Relaxed structures from a DFT study of an O vacancy holding one H in amorphous InGaZnO4

They can include metastable forms and reference structures, such as a clean host or a free molecule. Learned potentials proposed many of the starting structures, and made any amorphous part.

A periodic cell (Ga24HIn24O95Zn24, charge +1), relaxed in HSE06:
168
Lattice="12.9211 0 0 0 12.9211 0 0 0 12.9211" pbc="T T T"
O 10.877 6.851 0.016
O 6.558 10.494 0.007
O 9.108 11.584 0.045
O 3.666 12.296 0.131
O 8.382 3.636 0.247
Ga 10.065 0.149 0.38
In 3.663 4.641 0.392
O 2.995 6.686 0.405
O 8.615 8.833 0.426
Zn 11.678 5.139 0.678
O 11.704 9.9 0.66
O 5.848 7.558 0.829
O 1.371 11.231 0.984
Ga 9.494 7.393 1.137
Ga 4.089 8.165 1.126
O 6.455 1.45 1.152
O 5.863 4.568 1.243
O 3.51 2.415 1.288
In 12.405 8.039 1.256
O 0.596 2.447 1.393
O 11.538 12.81 1.448
O 9.568 1.555 1.456
Ga 12.565 11.251 1.475
Ga 7.946 2.386 1.612
In 7.942 10.598 1.567
O 8.357 6.096 1.706
O 0.056 6.041 1.76
In 11.542 2.33 1.927
Ga 6.51 6.202 1.874
O 4.288 9.743 2.107
In 3.117 11.433 2.068
Zn 1.83 6.674 2.246
Ga 2.039 3.039 2.294
O 2.743 4.739 2.291
Zn 4.867 1.413 2.375
O 11.087 4.312 2.544
O 10.587 7.855 2.601
O 1.015 8.558 2.594
Zn 9.318 4.898 2.946
O 3.768 7.255 2.878
O 9.559 10.678 2.93
O 3.727 0.071 3.21
O 8.125 3.192 3.26
O 12.385 10.946 3.306
O 6.817 11.132 3.252
Zn 12.569 5.222 3.604
O 6.407 5.922 3.718
In 10.804 12.314 3.699
O 11.363 1.554 3.849
O 4.853 2.763 3.768
Ga 9.906 9.079 3.767
O 8.851 0.288 3.999
Zn 3.346 5.715 4.015
O 8.053 8.367 3.97
In 3.765 9.022 4.01
Ga 0.683 9.753 3.954
O 2.351 10.615 4.043
O 1.798 2.75 4.094
In 6.423 3.917 4.281
O 1.291 6.074 4.3
Zn 9.448 2.061 4.379
Ga 6.941 9.723 4.462
Ga 7.391 12.389 4.603
O 9.087 5.509 4.762
Ga 7.736 6.729 4.817
Ga 3.454 2.9 4.947
O 0.866 0.094 5.023
In 0.037 2.136 5.104
In 2.887 12.604 5.081
O 5.334 9.538 5.265
O 12.236 4.215 5.38
O 5.952 0.14 5.478
O 3.695 4.628 5.549
O 0.251 8.739 5.498
O 10.324 9.485 5.472
Ga 1.378 7.291 5.633
O 3.094 7.893 5.602
O 7.624 10.838 5.795
O 11.126 12.309 5.776
O 3.448 1.528 6.126
O 9.617 2.752 6.115
O 6.382 3.516 6.259
In 10.268 4.726 6.36
O 6.95 6.813 6.428
Ga 12.796 12.529 6.514
In 9.604 11.187 6.624
In 5.514 11.237 6.706
O 3.454 11.511 6.737
In 11.613 8.665 6.948
In 5.814 1.627 7.004
O 10.722 6.794 6.979
O 0.095 1.419 7.088
Zn 0.238 4.793 7.051
O 8.544 12.879 7.143
Zn 4.006 8.463 7.159
O 1.372 6.441 7.302
Zn 6.787 5.093 7.361
Ga 9.113 1.658 7.458
In 3.215 5.217 7.479
O 0.342 11.178 7.62
Zn 2.4 1.87 7.791
Zn 6.746 8.148 7.756
O 1.682 3.724 7.868
O 8.773 5.054 7.926
O 4.517 6.763 8.005
O 11.594 4.219 8.114
O 5.532 9.577 8.082
O 10.574 10.143 8.128
Zn 2.192 11.133 8.227
O 5.807 12.633 8.223
Ga 9.425 6.751 8.325
O 7.548 2.053 8.441
O 4.447 2.063 8.524
Zn 12.137 2.343 8.521
O 8.422 8.219 8.591
O 2.94 9.287 8.676
O 10.372 1.605 8.781
Zn 1.613 7.813 8.888
O 12.713 8.454 8.93
Zn 7.542 0.017 9.014
O 2.278 0.323 9.039
O 6.307 4.874 9.244
Zn 8.031 3.764 9.436
O 3.484 4.609 9.517
In 12.276 10.521 9.467
In 4.354 0.162 9.627
Zn 9.264 9.654 9.606
Ga 4.521 9.516 9.699
Ga 11.123 4.819 9.799
O 10.369 6.503 9.887
O 9.022 11.994 9.87
In 5.065 3.321 10.041
O 11.985 12.559 10.016
Ga 10.317 0.342 10.073
O 0.337 2.311 10.146
In 1.514 4.174 10.124
In 4.71 6.338 10.073
Ga 0.804 0.302 10.236
O 2.586 6.956 10.347
O 1.204 11.163 10.331
O 9.701 3.862 10.497
O 4.142 11.122 10.534
O 12.728 5.321 10.575
O 5.453 8.234 10.673
In 11.874 7.522 10.849
O 10.867 9.45 10.785
H 7.944 9.716 10.768
O 6.491 12.666 11.024
O 4.447 1.57 11.227
O 6.844 2.925 11.198
Zn 7.863 11.322 11.383
O 10.005 1.152 11.739
O 5.088 4.935 11.727
O 1.133 0.614 12.023
Ga 2.193 7.648 11.963
In 2.259 10.944 12.03
Zn 6.294 1.277 12.12
Ga 9.784 2.997 12.075
O 2.188 3.552 12.06
O 0.436 8.001 12.192
Zn 5.217 11.571 12.186
Zn 0.308 2.524 12.255
Zn 6.614 8.658 12.274
Ga 6.652 4.173 12.535
O 3.191 9.126 12.521
Zn 10.152 9.875 12.508
In 2.913 1.388 12.568
O 11.448 3.34 12.832

A periodic cell (Ga24HIn24O95Zn24, charge +1), relaxed in r2SCAN:
168
Lattice="12.9211 0 0 0 12.9211 0 0 0 12.9211" pbc="T T T"
O 9.18 11.512 0.109
O 3.737 12.316 0.14
O 8.599 3.466 0.296
O 8.603 8.768 0.348
Ga 10.137 0.081 0.432
In 3.673 4.604 0.469
O 2.925 6.7 0.451
O 11.721 9.879 0.647
Zn 11.684 5.077 0.657
O 5.829 7.595 0.863
O 5.884 4.607 1.026
O 1.419 11.197 0.973
Ga 9.472 7.31 1.085
Ga 4.053 8.168 1.123
O 6.489 1.343 1.172
O 3.536 2.424 1.322
In 12.404 8 1.25
O 0.639 2.368 1.412
In 7.919 10.49 1.536
Ga 12.617 11.206 1.47
O 11.645 12.793 1.45
O 9.594 1.386 1.588
Ga 7.986 2.286 1.613
O 0.049 5.998 1.752
O 8.351 6.046 1.763
Ga 6.478 6.162 1.841
In 11.566 2.278 1.94
O 4.319 9.754 2.088
In 3.155 11.456 2.068
Ga 2.044 3.009 2.338
O 2.73 4.722 2.343
Zn 1.818 6.649 2.255
Zn 4.918 1.412 2.374
O 11.099 4.274 2.524
O 10.563 7.831 2.552
O 1.026 8.538 2.593
Zn 9.331 4.825 2.949
O 3.775 7.25 2.879
O 9.539 10.671 2.898
O 3.74 0.106 3.215
O 6.764 11.094 3.19
O 8.145 3.126 3.261
O 12.373 10.907 3.298
Zn 12.56 5.19 3.599
O 6.357 5.92 3.709
Ga 9.898 9.065 3.719
In 10.813 12.308 3.676
O 4.884 2.755 3.769
O 11.351 1.547 3.881
O 8.03 8.36 3.905
Zn 3.383 5.727 4.015
In 3.752 9.027 3.99
Ga 0.69 9.74 3.95
O 2.344 10.635 4.028
O 8.869 0.244 4.116
O 1.799 2.735 4.139
In 6.469 3.908 4.291
O 1.277 6.037 4.295
Zn 9.449 2.043 4.418
Ga 6.912 9.697 4.445
Ga 7.326 12.383 4.503
O 9.008 5.43 4.764
Ga 7.717 6.727 4.774
Ga 3.479 2.895 4.942
O 0.851 0.102 5.021
In 0.015 2.15 5.144
In 2.878 12.614 5.078
O 5.315 9.519 5.282
O 12.176 4.225 5.381
O 10.276 9.465 5.438
O 5.953 0.175 5.453
O 3.723 4.628 5.527
O 0.216 8.724 5.472
Ga 1.346 7.275 5.61
O 3.044 7.921 5.582
O 7.594 10.856 5.746
O 11.124 12.316 5.766
O 3.475 1.531 6.146
O 9.596 2.705 6.178
O 6.399 3.558 6.286
In 10.193 4.717 6.399
O 7.053 6.889 6.447
Ga 12.792 12.513 6.515
In 9.573 11.205 6.553
In 5.535 11.297 6.692
O 3.46 11.492 6.714
In 11.586 8.644 6.908
In 5.779 1.679 7.02
Zn 0.179 4.803 7.045
O 10.617 6.809 6.999
O 0.078 1.399 7.127
Zn 4.008 8.562 7.088
O 1.316 6.447 7.29
In 3.163 5.215 7.428
Zn 6.742 5.161 7.356
O 8.525 12.805 7.352
Ga 9.065 1.629 7.53
O 0.381 11.159 7.595
Zn 6.765 8.239 7.723
Zn 2.345 1.892 7.759
O 1.62 3.719 7.826
O 4.477 6.815 7.845
O 8.712 5.076 7.989
O 10.644 10.197 8.048
O 11.551 4.18 8.113
O 5.571 9.658 8.075
Zn 2.222 11.175 8.221
O 5.757 12.698 8.227
Ga 9.348 6.786 8.381
O 7.515 2.075 8.504
O 4.408 2.164 8.542
Zn 12.078 2.307 8.551
O 8.378 8.301 8.734
O 2.971 9.327 8.652
O 10.351 1.477 8.833
Zn 1.611 7.861 8.834
O 12.693 8.421 8.904
O 2.251 0.345 8.996
Zn 7.468 0.032 9.106
O 6.224 4.994 9.217
In 12.346 10.474 9.441
Zn 7.958 3.82 9.499
O 3.424 4.662 9.464
Zn 9.376 9.746 9.479
In 4.307 0.28 9.623
Ga 4.541 9.618 9.678
Ga 11.093 4.804 9.795
In 4.638 6.49 9.895
O 10.333 6.485 9.904
O 8.979 11.729 9.959
Ga 10.291 0.166 10.075
In 5.038 3.444 10.075
In 1.491 4.159 10.113
O 11.986 12.469 10.066
Ga 0.798 0.292 10.221
O 0.312 2.268 10.154
O 2.544 7.026 10.299
O 1.268 11.151 10.278
O 9.72 3.779 10.473
O 4.182 11.221 10.531
O 12.7 5.307 10.579
O 5.497 8.32 10.603
In 11.875 7.478 10.847
O 10.835 9.428 10.755
O 6.569 12.873 11.035
O 4.468 1.667 11.248
O 6.824 3.188 11.241
Zn 7.905 11.602 11.57
O 9.983 1.007 11.74
O 4.717 5.277 11.652
O 1.187 0.542 12.008
Ga 9.89 2.872 12.016
Ga 2.192 7.65 11.955
In 2.308 10.969 12.009
Zn 6.313 1.54 12.14
O 2.18 3.524 12.06
H 5.498 5.654 12.104
O 0.43 8.017 12.181
Zn 5.282 11.669 12.153
Zn 0.36 2.478 12.27
Zn 6.585 8.537 12.252
Ga 7.307 4.637 12.431
O 3.229 9.125 12.481
Zn 10.179 9.818 12.498
In 2.937 1.394 12.595
O 6.668 10.477 12.687
O 11.519 3.246 12.821
O 10.885 6.79 12.912

A periodic cell (Ga24HIn24O95Zn24, charge +1), relaxed in HSE06:
168
Lattice="12.9211 0 0 0 12.9211 0 0 0 12.9211" pbc="T T T"
O 9.183 11.524 0.116
O 3.734 12.312 0.135
O 8.601 3.476 0.24
Ga 10.13 0.095 0.444
O 8.618 8.785 0.357
In 3.667 4.61 0.509
O 2.928 6.704 0.464
O 11.741 9.88 0.646
Zn 11.664 5.087 0.673
O 5.825 7.624 0.897
O 1.416 11.232 0.975
O 5.754 4.627 1.098
Ga 9.455 7.312 1.085
O 6.487 1.39 1.153
Ga 4.045 8.162 1.154
O 3.493 2.401 1.335
In 12.379 7.998 1.253
O 0.6 2.364 1.446
In 7.939 10.488 1.529
Ga 12.618 11.208 1.479
O 11.617 12.779 1.473
O 9.584 1.422 1.566
Ga 7.977 2.344 1.576
O 0.021 6.012 1.771
Ga 6.46 6.14 1.817
O 8.336 6.058 1.768
In 11.538 2.303 1.951
O 4.291 9.755 2.106
In 3.144 11.454 2.07
Ga 2.017 2.995 2.347
O 2.671 4.714 2.347
Zn 1.792 6.664 2.258
Zn 4.904 1.424 2.365
O 11.074 4.282 2.53
O 10.546 7.836 2.548
O 0.988 8.547 2.59
O 3.735 7.261 2.904
O 9.539 10.661 2.908
Zn 9.311 4.852 2.967
O 3.763 0.076 3.22
O 8.124 3.146 3.245
O 6.791 11.091 3.176
O 12.375 10.916 3.301
Zn 12.541 5.206 3.612
O 6.38 5.912 3.708
Ga 9.881 9.054 3.726
In 10.814 12.308 3.665
O 4.856 2.754 3.775
O 11.348 1.548 3.877
O 8.023 8.357 3.925
Zn 3.329 5.711 4.015
In 3.739 9.038 4.004
Ga 0.677 9.739 3.954
O 2.329 10.631 4.025
O 8.878 0.241 4.098
O 1.79 2.723 4.15
In 6.433 3.91 4.258
O 1.259 6.061 4.31
Zn 9.434 2.045 4.4
Ga 6.911 9.702 4.433
Ga 7.348 12.37 4.502
O 9.035 5.462 4.785
Ga 7.709 6.721 4.784
O 0.862 0.107 5.03
Ga 3.464 2.898 4.956
In 0.005 2.145 5.137
In 2.874 12.622 5.066
O 5.315 9.543 5.26
O 12.17 4.219 5.382
O 10.265 9.426 5.447
O 5.997 0.173 5.468
O 3.688 4.628 5.543
O 0.206 8.728 5.485
Ga 1.345 7.289 5.626
O 3.026 7.96 5.597
O 7.605 10.848 5.737
O 11.135 12.268 5.739
O 3.49 1.528 6.144
O 9.592 2.699 6.166
O 6.387 3.554 6.249
In 10.191 4.706 6.406
O 7.03 6.892 6.449
In 9.593 11.172 6.535
Ga 12.786 12.515 6.506
In 5.538 11.299 6.68
O 3.478 11.51 6.687
In 11.581 8.622 6.911
In 5.8 1.681 7.011
Zn 0.181 4.784 7.046
O 10.629 6.795 7.023
O 0.011 1.394 7.095
Zn 4.013 8.553 7.101
Zn 6.735 5.151 7.339
O 1.31 6.442 7.292
In 3.142 5.213 7.445
O 8.579 12.768 7.35
Ga 9.097 1.596 7.506
O 0.398 11.193 7.61
Zn 6.804 8.252 7.733
Zn 2.421 1.903 7.789
O 1.625 3.699 7.821
O 4.421 6.81 7.878
O 8.71 5.074 7.989
O 10.67 10.187 8.035
O 11.545 4.175 8.11
O 5.574 9.651 8.058
Zn 2.244 11.195 8.199
O 5.767 12.685 8.221
O 7.533 2.046 8.445
Ga 9.361 6.771 8.397
O 4.448 2.156 8.546
Zn 12.078 2.297 8.55
O 8.409 8.297 8.74
O 2.973 9.35 8.651
O 10.342 1.476 8.847
Zn 1.631 7.859 8.843
O 12.71 8.431 8.914
O 2.289 0.347 9.018
Zn 7.486 0.013 9.079
O 6.192 4.998 9.19
In 12.375 10.48 9.432
Zn 7.966 3.778 9.458
O 3.396 4.645 9.468
Zn 9.414 9.749 9.476
In 4.347 0.278 9.634
Ga 4.544 9.616 9.665
Ga 11.111 4.802 9.793
In 4.633 6.472 9.917
O 10.359 6.482 9.909
O 8.988 11.731 9.97
O 12.001 12.469 10.046
Ga 10.308 0.157 10.076
O 0.322 2.258 10.143
In 5.036 3.457 10.078
In 1.489 4.124 10.131
Ga 0.816 0.288 10.23
O 2.571 7.056 10.32
O 1.267 11.166 10.316
O 9.74 3.781 10.471
O 4.205 11.217 10.522
O 12.723 5.301 10.551
O 5.484 8.315 10.594
In 11.888 7.486 10.837
O 10.862 9.435 10.758
O 6.567 12.887 11.037
O 4.471 1.676 11.241
O 6.858 3.196 11.168
O 4.692 5.205 11.642
Zn 7.906 11.632 11.582
O 10.013 1 11.741
O 1.199 0.571 12.01
Ga 9.913 2.862 12.005
Ga 2.191 7.651 11.974
In 2.317 10.969 12.025
Zn 6.335 1.588 12.116
O 2.168 3.514 12.081
H 5.5 5.475 12.112
O 0.422 7.975 12.191
Zn 5.288 11.671 12.152
Zn 0.367 2.471 12.302
Ga 7.46 4.757 12.256
Zn 6.545 8.539 12.262
O 3.207 9.13 12.509
Zn 10.197 9.823 12.503
In 2.953 1.399 12.584
O 6.68 10.481 12.689
O 11.524 3.253 12.825
O 10.869 6.795 12.918

A periodic cell (Ga24HIn24O95Zn24, charge +1), relaxed in r2SCAN:
168
Lattice="12.9211 0 0 0 12.9211 0 0 0 12.9211" pbc="T T T"
O 9.187 11.562 0.13
O 3.731 12.309 0.149
O 8.389 3.641 0.236
Ga 10.106 0.165 0.409
In 3.683 4.671 0.364
O 2.991 6.703 0.381
O 8.619 8.824 0.36
Zn 11.677 5.124 0.629
O 11.743 9.918 0.639
O 5.835 7.588 0.892
O 1.393 11.298 1.027
Ga 9.493 7.371 1.09
Ga 4.047 8.177 1.146
O 6.464 1.417 1.159
O 5.869 4.571 1.245
In 12.431 8.032 1.218
O 3.53 2.435 1.285
O 0.602 2.449 1.35
O 9.57 1.564 1.459
Ga 12.587 11.258 1.496
O 11.576 12.834 1.476
Ga 7.941 2.396 1.601
In 7.95 10.527 1.567
O 0.063 6.02 1.716
O 8.347 6.095 1.694
In 11.544 2.357 1.929
Ga 6.5 6.207 1.901
O 4.36 9.75 2.124
In 3.174 11.436 2.074
Zn 1.828 6.652 2.232
Ga 2.037 3.068 2.266
O 2.758 4.76 2.278
Zn 4.88 1.42 2.366
O 11.079 4.346 2.524
O 10.592 7.845 2.552
O 1.041 8.559 2.57
O 3.753 7.257 2.869
O 9.555 10.667 2.938
Zn 9.312 4.919 2.95
O 3.753 0.095 3.213
O 6.769 11.087 3.201
O 8.132 3.2 3.251
O 12.369 10.925 3.316
Zn 12.557 5.226 3.592
O 6.376 5.955 3.746
Ga 9.915 9.051 3.742
In 10.799 12.332 3.683
O 4.853 2.767 3.751
O 11.33 1.581 3.85
O 8.051 8.351 3.932
Ga 0.698 9.748 3.939
O 8.828 0.291 3.991
Zn 3.364 5.735 4.026
In 3.761 9.022 4.019
O 2.359 10.628 4.042
O 1.77 2.769 4.063
In 6.422 3.931 4.279
O 1.274 6.062 4.275
Zn 9.417 2.071 4.384
Ga 6.928 9.688 4.458
Ga 7.337 12.383 4.51
O 9.035 5.492 4.772
Ga 3.435 2.905 4.908
Ga 7.707 6.752 4.872
O 0.851 0.111 5.001
In 0.016 2.156 5.11
In 2.889 12.612 5.077
O 5.33 9.512 5.295
O 12.196 4.223 5.375
O 10.34 9.434 5.447
O 5.958 0.147 5.466
O 3.686 4.62 5.534
O 0.291 8.739 5.481
Ga 1.393 7.269 5.623
O 3.122 7.839 5.587
O 7.627 10.861 5.727
O 11.102 12.343 5.761
O 3.413 1.542 6.101
O 9.614 2.684 6.152
O 6.417 3.526 6.256
In 10.22 4.701 6.371
O 6.952 6.911 6.489
Ga 12.785 12.527 6.496
In 9.604 11.13 6.554
In 5.578 11.213 6.731
O 3.511 11.533 6.726
In 11.664 8.645 6.926
In 5.795 1.651 7.002
O 10.783 6.763 6.971
O 0.076 1.418 7.103
Zn 0.167 4.827 7.059
Zn 4.164 8.424 7.089
Zn 6.739 5.16 7.329
O 1.328 6.432 7.292
O 8.575 12.741 7.341
Ga 9.109 1.564 7.478
In 3.175 5.167 7.486
O 0.405 11.183 7.572
Zn 2.309 1.88 7.729
O 1.606 3.724 7.873
O 8.747 5.128 7.916
O 4.456 6.709 7.944
O 10.784 10.258 8.034
O 11.546 4.174 8.121
O 5.604 9.559 8.134
Zn 2.234 11.112 8.145
Zn 6.797 7.99 8.158
O 5.78 12.648 8.222
Ga 9.432 6.833 8.28
O 7.548 1.994 8.442
O 8.661 8.493 8.364
O 4.366 2.077 8.484
Zn 12.097 2.319 8.547
O 2.968 9.29 8.575
O 10.367 1.488 8.815
Zn 1.674 7.805 8.842
O 12.752 8.418 8.928
O 2.196 0.345 8.968
O 6.241 4.672 9.124
Zn 7.49 12.906 9.08
Zn 7.977 3.741 9.38
Zn 9.471 9.809 9.438
In 12.397 10.486 9.448
In 4.248 0.188 9.542
O 3.448 4.634 9.55
H 6.758 6.994 9.467
Ga 4.475 9.57 9.67
Ga 11.047 4.823 9.781
O 10.313 6.521 9.874
In 4.854 6.388 9.998
O 9.012 11.74 9.975
Ga 10.297 0.205 10.082
In 4.986 3.299 10.057
In 1.482 4.189 10.126
O 11.98 12.48 10.103
Ga 0.787 0.3 10.218
O 0.296 2.287 10.179
O 2.642 7.005 10.317
O 1.278 11.155 10.286
O 9.643 3.823 10.454
O 4.116 11.187 10.514
O 12.661 5.308 10.583
In 11.885 7.488 10.82
O 5.257 8.379 10.838
O 10.864 9.449 10.761
O 6.547 12.748 10.98
O 4.417 1.536 11.21
O 6.809 2.924 11.21
Zn 7.924 11.57 11.575
O 9.92 1.081 11.716
O 5.131 5.006 11.703
Ga 2.225 7.693 11.924
O 1.155 0.538 12.012
Ga 9.749 2.958 12.033
Zn 6.24 1.313 12.137
O 2.183 3.543 12.056
In 2.24 11.011 12.055
Zn 5.225 11.597 12.107
Zn 0.295 2.509 12.241
O 0.449 8.01 12.156
Zn 6.466 8.646 12.32
Ga 6.668 4.21 12.516
Zn 10.197 9.863 12.493
In 2.9 1.39 12.587
O 3.129 9.183 12.613
O 11.417 3.308 12.801
O 6.666 10.533 12.752
O 10.881 6.84 12.894

A periodic cell (Ga24HIn24O95Zn24, charge +1), relaxed in HSE06:
168
Lattice="12.9211 0 0 0 12.9211 0 0 0 12.9211" pbc="T T T"
O 9.196 11.572 0.134
O 3.725 12.3 0.138
O 8.371 3.633 0.215
Ga 10.114 0.173 0.412
In 3.666 4.679 0.351
O 2.988 6.702 0.393
O 8.645 8.841 0.382
Zn 11.664 5.132 0.645
O 11.766 9.913 0.643
O 5.825 7.592 0.907
O 1.399 11.315 1.021
Ga 9.494 7.378 1.1
O 6.462 1.435 1.155
O 5.858 4.587 1.222
In 12.422 8.025 1.219
Ga 4.035 8.17 1.169
O 3.506 2.415 1.283
O 9.575 1.577 1.449
O 0.578 2.477 1.369
Ga 12.597 11.258 1.498
O 11.57 12.823 1.482
Ga 7.943 2.403 1.593
In 7.976 10.531 1.563
O 0.048 6.026 1.736
O 8.346 6.1 1.689
In 11.532 2.377 1.936
Ga 6.503 6.203 1.896
O 4.336 9.751 2.129
In 3.167 11.436 2.071
Zn 1.814 6.656 2.24
Ga 2.032 3.067 2.263
O 2.757 4.754 2.264
Zn 4.869 1.43 2.366
O 11.062 4.348 2.529
O 10.588 7.846 2.561
O 1.018 8.561 2.567
O 3.736 7.268 2.888
O 9.562 10.662 2.947
Zn 9.298 4.928 2.963
O 3.767 0.072 3.213
O 8.125 3.197 3.247
O 6.804 11.088 3.192
O 12.381 10.936 3.315
Zn 12.545 5.236 3.603
O 4.843 2.781 3.749
O 6.397 5.928 3.738
Ga 9.91 9.046 3.75
In 10.808 12.33 3.673
O 11.343 1.581 3.844
Ga 0.692 9.744 3.937
O 8.845 0.286 3.988
Zn 3.341 5.721 4.02
O 8.05 8.346 3.951
In 3.761 9.037 4.025
O 2.35 10.624 4.032
O 1.772 2.772 4.06
In 6.422 3.914 4.275
O 1.276 6.074 4.28
Zn 9.428 2.066 4.385
Ga 6.941 9.698 4.452
Ga 7.36 12.378 4.513
O 9.044 5.5 4.787
Ga 3.432 2.907 4.914
Ga 7.704 6.744 4.878
O 0.86 0.119 5.004
In 0.021 2.158 5.098
In 2.884 12.62 5.06
O 5.339 9.537 5.269
O 12.192 4.22 5.376
O 5.999 0.153 5.483
O 3.666 4.619 5.544
O 0.278 8.736 5.481
O 10.334 9.42 5.455
Ga 1.395 7.279 5.626
O 3.106 7.884 5.593
O 7.642 10.862 5.723
O 11.114 12.319 5.742
O 3.405 1.539 6.092
O 9.603 2.686 6.154
O 6.411 3.512 6.242
In 10.216 4.696 6.382
O 6.941 6.897 6.488
In 9.623 11.124 6.545
Ga 12.785 12.537 6.487
In 5.578 11.217 6.715
O 3.522 11.54 6.688
In 11.656 8.631 6.924
In 5.821 1.646 7.01
O 10.78 6.762 6.988
O 0.055 1.424 7.077
Zn 0.167 4.817 7.061
Zn 4.151 8.422 7.1
Zn 6.746 5.143 7.326
O 1.327 6.43 7.284
O 8.611 12.728 7.341
Ga 9.124 1.554 7.478
In 3.157 5.162 7.49
O 0.409 11.214 7.585
Zn 2.326 1.871 7.733
O 1.61 3.715 7.871
O 8.753 5.127 7.924
O 4.414 6.704 7.952
O 10.793 10.244 8.024
O 11.541 4.172 8.12
Zn 6.796 7.992 8.15
O 5.59 9.559 8.111
Zn 2.246 11.122 8.101
O 5.781 12.63 8.222
Ga 9.439 6.823 8.302
O 7.558 1.976 8.428
O 8.655 8.467 8.417
O 4.39 2.061 8.48
Zn 12.099 2.313 8.541
O 2.959 9.311 8.577
O 10.365 1.489 8.823
Zn 1.682 7.804 8.844
O 12.76 8.429 8.929
O 2.213 0.336 8.983
O 6.233 4.654 9.114
Zn 7.498 12.885 9.064
Zn 7.974 3.731 9.382
Zn 9.492 9.808 9.441
In 12.409 10.492 9.439
In 4.262 0.186 9.544
O 3.431 4.625 9.547
H 6.717 6.967 9.461
Ga 4.475 9.578 9.656
Ga 11.058 4.817 9.784
O 10.337 6.515 9.885
In 4.972 3.303 10.044
In 4.842 6.391 9.991
O 9.015 11.747 9.984
Ga 10.305 0.206 10.085
In 1.478 4.161 10.125
O 11.985 12.483 10.078
Ga 0.796 0.286 10.232
O 0.305 2.283 10.166
O 2.658 7.025 10.324
O 1.254 11.171 10.341
O 9.65 3.824 10.457
O 4.123 11.189 10.503
O 12.68 5.299 10.558
In 11.896 7.495 10.81
O 5.256 8.391 10.818
O 10.885 9.454 10.763
O 6.542 12.75 10.993
O 4.405 1.539 11.197
O 6.783 2.936 11.201
Zn 7.928 11.592 11.589
O 9.936 1.083 11.72
O 5.114 5.013 11.694
Ga 2.224 7.683 11.933
O 1.145 0.584 12.019
Ga 9.754 2.962 12.034
Zn 6.232 1.327 12.13
O 2.187 3.545 12.058
In 2.255 10.99 12.066
Zn 5.229 11.59 12.1
Zn 0.293 2.506 12.25
O 0.445 7.973 12.161
Zn 6.419 8.659 12.328
Ga 6.65 4.214 12.504
Zn 10.22 9.862 12.5
In 2.906 1.384 12.578
O 3.122 9.171 12.622
O 11.412 3.316 12.806
O 6.677 10.532 12.76
O 10.878 6.847 12.906
